Relaxed structures from a DFT study of the Si-terminated fluorite CoSi2(111) / 8.2 S atoms per nm² / Si-terminated fluorite CoSi2(111) junction

They can include metastable forms and reference structures, such as a clean host or a free molecule. Learned potentials proposed many of the starting structures, and made any amorphous part.

One of the parted halves (Co20S3Si40), relaxed in r2SCAN with the first 30 atoms held:
63
Lattice="6.5102 0 0 -3.2551 9.3966 0 0 0 40" pbc="T T F"
Si 2.17 0 6.5
Si 5.425 1.879 6.5
Si 2.17 3.759 6.5
Si -1.085 5.638 6.5
Si 2.17 7.517 6.5
Co 0 0 7.267
Co 3.255 1.879 7.267
Co 0 3.759 7.267
Co 3.255 5.638 7.267
Co 0 7.517 7.267
Si 4.34 0 8.034
Si 1.085 1.879 8.034
Si 4.34 3.759 8.034
Si 1.085 5.638 8.034
Si -2.17 7.517 8.034
Si 0 0 9.569
Si 3.255 1.879 9.569
Si 0 3.759 9.569
Si 3.255 5.638 9.569
Si 0 7.517 9.569
Co 4.34 0 10.336
Co 1.085 1.879 10.336
Co 4.34 3.759 10.336
Co 1.085 5.638 10.336
Co -2.17 7.517 10.336
Si 2.17 0 11.103
Si 5.425 1.879 11.103
Si 2.17 3.759 11.103
Si -1.085 5.638 11.103
Si 2.17 7.517 11.103
Si 1.087 1.885 12.645
Si 4.34 3.785 12.647
Si 1.083 5.646 12.644
Si -2.171 7.52 12.644
Si 1.087 9.381 12.646
Co 5.417 1.885 13.372
Co 2.163 3.779 13.399
Co -1.073 5.668 13.422
Co 2.183 7.497 13.422
Co -1.09 9.388 13.398
Si 3.231 1.885 14.138
Si -0.01 3.77 14.155
Si 3.281 5.625 14.226
Si 0.025 7.54 14.224
Si 3.248 9.396 14.154
Si 5.379 1.886 15.619
Si 2.149 3.804 15.687
Si -1.068 5.731 15.703
Si 2.187 7.438 15.702
Si -1.106 9.365 15.686
Co 3.122 1.887 16.409
Co -0.037 3.8 16.447
Co 3.218 9.369 16.446
Co 3.373 5.578 16.576
Co 0.118 7.59 16.575
Si 0.954 1.886 17.026
Si 4.395 0.179 17.217
Si 4.397 3.592 17.219
Si 1.076 5.599 17.261
Si -2.179 7.572 17.262
S 3.753 1.886 18.602
S 2.594 5.569 18.721
S -0.66 7.609 18.721

One of the parted halves (Co20S2Si40), relaxed in r2SCAN with the first 30 atoms held:
62
Lattice="6.5102 0 0 -3.2551 9.3966 0 0 0 40" pbc="T T F"
Si 0.774 1.336 26.305
Si 4.029 3.216 26.305
Si 0.774 5.095 26.305
Si 4.029 6.974 26.305
Si 0.774 8.854 26.305
Co 5.114 1.336 27.072
Co 1.859 3.216 27.072
Co -1.396 5.095 27.072
Co 1.859 6.974 27.072
Co -1.396 8.854 27.072
Si 2.944 1.336 27.839
Si -0.311 3.216 27.839
Si 2.944 5.095 27.839
Si -0.311 6.974 27.839
Si 2.944 8.854 27.839
Si 5.114 1.336 29.374
Si 1.859 3.216 29.374
Si -1.396 5.095 29.374
Si 1.859 6.974 29.374
Si -1.396 8.854 29.374
Co 2.944 1.336 30.141
Co -0.311 3.216 30.141
Co 2.944 5.095 30.141
Co -0.311 6.974 30.141
Co 2.944 8.854 30.141
Si 0.774 1.336 30.908
Si 4.029 3.216 30.908
Si 0.774 5.095 30.908
Si 4.029 6.974 30.908
Si 0.774 8.854 30.908
S 3.334 1.814 18.733
S 3.224 9.373 18.731
Si 5.279 1.589 19.844
Si 2.023 3.193 20.192
Si -1.581 8.874 20.195
Si -1.379 5.066 20.297
Si 1.787 6.884 20.31
Co 3.085 1.181 20.889
Co -0.187 3.225 20.886
Co -0.406 7.034 20.887
Co 2.724 8.917 20.913
Co 2.965 5.093 20.964
Si 0.859 1.344 21.695
Si 4.095 3.197 21.706
Si 0.758 5.129 21.722
Si 3.946 7.033 21.686
Si 0.717 8.773 21.842
Si 2.965 1.321 23.221
Si -0.283 3.215 23.203
Si 2.945 5.081 23.244
Si -0.345 6.956 23.228
Si 2.912 8.868 23.228
Co 0.784 1.331 23.98
Co 4.051 3.198 23.989
Co 0.765 5.09 24.01
Co 4.008 6.983 23.991
Co 0.75 8.825 24.059
Si 5.123 1.319 24.761
Si 1.866 3.209 24.756
Si -1.412 5.092 24.759
Si 1.853 6.957 24.764
Si -1.42 8.848 24.767

One of the parted halves (Co20S2Si40), relaxed in r2SCAN with the first 30 atoms held:
62
Lattice="6.5102 0 0 -3.2551 9.3966 0 0 0 40" pbc="T T F"
Si 2.17 0 6.5
Si 5.425 1.879 6.5
Si 2.17 3.759 6.5
Si -1.085 5.638 6.5
Si 2.17 7.517 6.5
Co 0 0 7.267
Co 3.255 1.879 7.267
Co 0 3.759 7.267
Co 3.255 5.638 7.267
Co 0 7.517 7.267
Si 4.34 0 8.034
Si 1.085 1.879 8.034
Si 4.34 3.759 8.034
Si 1.085 5.638 8.034
Si -2.17 7.517 8.034
Si 0 0 9.569
Si 3.255 1.879 9.569
Si 0 3.759 9.569
Si 3.255 5.638 9.569
Si 0 7.517 9.569
Co 4.34 0 10.336
Co 1.085 1.879 10.336
Co 4.34 3.759 10.336
Co 1.085 5.638 10.336
Co -2.17 7.517 10.336
Si 2.17 0 11.103
Si 5.425 1.879 11.103
Si 2.17 3.759 11.103
Si -1.085 5.638 11.103
Si 2.17 7.517 11.103
Si 1.09 1.878 12.647
Si 4.353 3.78 12.645
Si 1.082 5.646 12.639
Si 1.08 9.384 12.647
Si -2.179 7.515 12.651
Co 5.423 1.875 13.378
Co 2.174 3.78 13.385
Co -1.072 5.665 13.434
Co 2.161 7.505 13.414
Co -1.089 9.382 13.401
Si 3.243 1.882 14.133
Si 0.006 3.761 14.13
Si 3.271 5.632 14.19
Si 0.011 7.544 14.243
Si 3.253 9.387 14.162
Si 5.383 1.897 15.634
Si 2.187 3.776 15.678
Si -1.011 5.697 15.726
Si 2.177 7.451 15.693
Si -1.089 9.376 15.705
Co 3.16 1.889 16.398
Co 0.007 3.771 16.404
Co 3.315 5.594 16.499
Co 3.223 9.365 16.455
Co 0.048 7.629 16.64
Si 0.978 1.878 17.003
Si -2.205 7.515 17.114
Si 4.398 3.681 17.22
Si 1.137 5.568 17.239
Si 4.411 0.191 17.251
S 3.796 1.925 18.598
S 0.39 6.829 18.74

One of the parted halves (Co20S3Si40), relaxed in r2SCAN with the first 30 atoms held:
63
Lattice="6.5102 0 0 -3.2551 9.3966 0 0 0 40" pbc="T T F"
Si 0.774 1.336 26.305
Si 4.029 3.216 26.305
Si 0.774 5.095 26.305
Si 4.029 6.974 26.305
Si 0.774 8.854 26.305
Co 5.114 1.336 27.072
Co 1.859 3.216 27.072
Co -1.396 5.095 27.072
Co 1.859 6.974 27.072
Co -1.396 8.854 27.072
Si 2.944 1.336 27.839
Si -0.311 3.216 27.839
Si 2.944 5.095 27.839
Si -0.311 6.974 27.839
Si 2.944 8.854 27.839
Si 5.114 1.336 29.374
Si 1.859 3.216 29.374
Si -1.396 5.095 29.374
Si 1.859 6.974 29.374
Si -1.396 8.854 29.374
Co 2.944 1.336 30.141
Co -0.311 3.216 30.141
Co 2.944 5.095 30.141
Co -0.311 6.974 30.141
Co 2.944 8.854 30.141
Si 0.774 1.336 30.908
Si 4.029 3.216 30.908
Si 0.774 5.095 30.908
Si 4.029 6.974 30.908
Si 0.774 8.854 30.908
S 3.602 1.408 18.689
S -2.904 8.761 18.688
S 2.443 5.089 18.807
Si 5.122 1.378 20.146
Si -1.386 8.797 20.147
Si 1.801 3.381 20.19
Si 1.802 6.796 20.191
Si -1.266 5.088 20.383
Co 2.825 1.396 20.833
Co 2.825 8.782 20.833
Co -0.275 3.174 20.962
Co 3.077 5.087 20.999
Co -0.275 7.001 20.965
Si 0.756 1.243 21.705
Si 4.05 3.17 21.721
Si 4.049 7.006 21.722
Si 0.756 8.933 21.706
Si 0.819 5.088 21.79
Si 2.918 1.35 23.183
Si 2.918 8.831 23.184
Si -0.302 3.204 23.253
Si 2.968 5.089 23.27
Si -0.304 6.975 23.256
Co 0.762 1.306 23.987
Co 4.035 3.196 24.009
Co 0.782 5.089 24.037
Co 4.034 6.983 24.01
Co 0.761 8.874 23.987
Si 5.115 1.328 24.765
Si 1.858 3.189 24.761
Si -1.398 5.089 24.763
Si 1.857 6.99 24.762
Si -1.396 8.851 24.764

One of the parted halves (Co20SSi40), relaxed in r2SCAN with the first 30 atoms held:
61
Lattice="6.5102 0 0 -3.2551 9.3966 0 0 0 40" pbc="T T F"
Si 2.17 0 6.5
Si 5.425 1.879 6.5
Si 2.17 3.759 6.5
Si -1.085 5.638 6.5
Si 2.17 7.517 6.5
Co 0 0 7.267
Co 3.255 1.879 7.267
Co 0 3.759 7.267
Co 3.255 5.638 7.267
Co 0 7.517 7.267
Si 4.34 0 8.034
Si 1.085 1.879 8.034
Si 4.34 3.759 8.034
Si 1.085 5.638 8.034
Si -2.17 7.517 8.034
Si 0 0 9.569
Si 3.255 1.879 9.569
Si 0 3.759 9.569
Si 3.255 5.638 9.569
Si 0 7.517 9.569
Co 4.34 0 10.336
Co 1.085 1.879 10.336
Co 4.34 3.759 10.336
Co 1.085 5.638 10.336
Co -2.17 7.517 10.336
Si 2.17 0 11.103
Si 5.425 1.879 11.103
Si 2.17 3.759 11.103
Si -1.085 5.638 11.103
Si 2.17 7.517 11.103
Si 1.088 1.884 12.65
Si 4.34 3.774 12.647
Si 1.085 9.392 12.647
Si 1.08 5.648 12.652
Si -2.175 7.516 12.652
Co 5.422 1.884 13.387
Co 2.168 3.779 13.391
Co -1.084 5.652 13.412
Co 2.172 7.514 13.412
Co -1.086 9.386 13.39
Si 3.236 1.884 14.136
Si 0.001 0.005 14.157
Si 0 3.764 14.158
Si 3.267 5.632 14.199
Si 0.012 7.531 14.199
Si 5.37 1.884 15.653
Si 2.163 3.785 15.692
Si -1.048 5.697 15.709
Si 2.207 7.465 15.709
Si -1.092 9.378 15.691
Co 3.148 1.883 16.407
Co -0.023 3.781 16.445
Co 3.231 9.383 16.444
Co 3.312 5.589 16.519
Co 0.056 7.574 16.519
Si 0.97 1.884 17.009
Si 1.104 5.633 17.122
Si -2.151 7.533 17.12
Si 4.377 0.1 17.253
Si 4.378 3.668 17.255
S 3.777 1.884 18.587

One of the parted halves (Co20S4Si40), relaxed in r2SCAN with the first 30 atoms held:
64
Lattice="6.5102 0 0 -3.2551 9.3966 0 0 0 40" pbc="T T F"
Si 0.774 1.336 26.305
Si 4.029 3.216 26.305
Si 0.774 5.095 26.305
Si 4.029 6.974 26.305
Si 0.774 8.854 26.305
Co 5.114 1.336 27.072
Co 1.859 3.216 27.072
Co -1.396 5.095 27.072
Co 1.859 6.974 27.072
Co -1.396 8.854 27.072
Si 2.944 1.336 27.839
Si -0.311 3.216 27.839
Si 2.944 5.095 27.839
Si -0.311 6.974 27.839
Si 2.944 8.854 27.839
Si 5.114 1.336 29.374
Si 1.859 3.216 29.374
Si -1.396 5.095 29.374
Si 1.859 6.974 29.374
Si -1.396 8.854 29.374
Co 2.944 1.336 30.141
Co -0.311 3.216 30.141
Co 2.944 5.095 30.141
Co -0.311 6.974 30.141
Co 2.944 8.854 30.141
Si 0.774 1.336 30.908
Si 4.029 3.216 30.908
Si 0.774 5.095 30.908
Si 4.029 6.974 30.908
Si 0.774 8.854 30.908
S 0.357 3.316 18.686
S 0.352 6.844 18.686
S 3.394 1.672 18.772
S 3.388 8.496 18.772
Si 2.109 3.324 19.891
Si 2.108 6.844 19.888
Si 4.976 1.399 20.267
Si -1.325 5.091 20.333
Si -1.538 8.774 20.267
Co -0.255 3.177 20.847
Co -0.251 7.004 20.847
Co 2.759 1.28 20.925
Co 3.067 5.086 20.886
Co 2.758 8.891 20.927
Si 4.056 3.182 21.737
Si 0.869 5.087 21.698
Si 4.056 6.992 21.738
Si 0.705 1.289 21.772
Si 0.707 8.888 21.776
Si 2.906 1.337 23.237
Si -0.294 3.22 23.197
Si 2.975 5.088 23.212
Si -0.296 6.96 23.198
Si 2.906 8.843 23.239
Co 0.742 1.327 24.021
Co 4.038 3.206 23.998
Co 0.8 5.09 23.982
Co 4.036 6.972 23.998
Co 0.742 8.853 24.023
Si 5.092 1.326 24.77
Si 1.86 3.208 24.761
Si -1.382 5.089 24.759
Si 1.86 6.971 24.762
Si -1.42 8.853 24.771
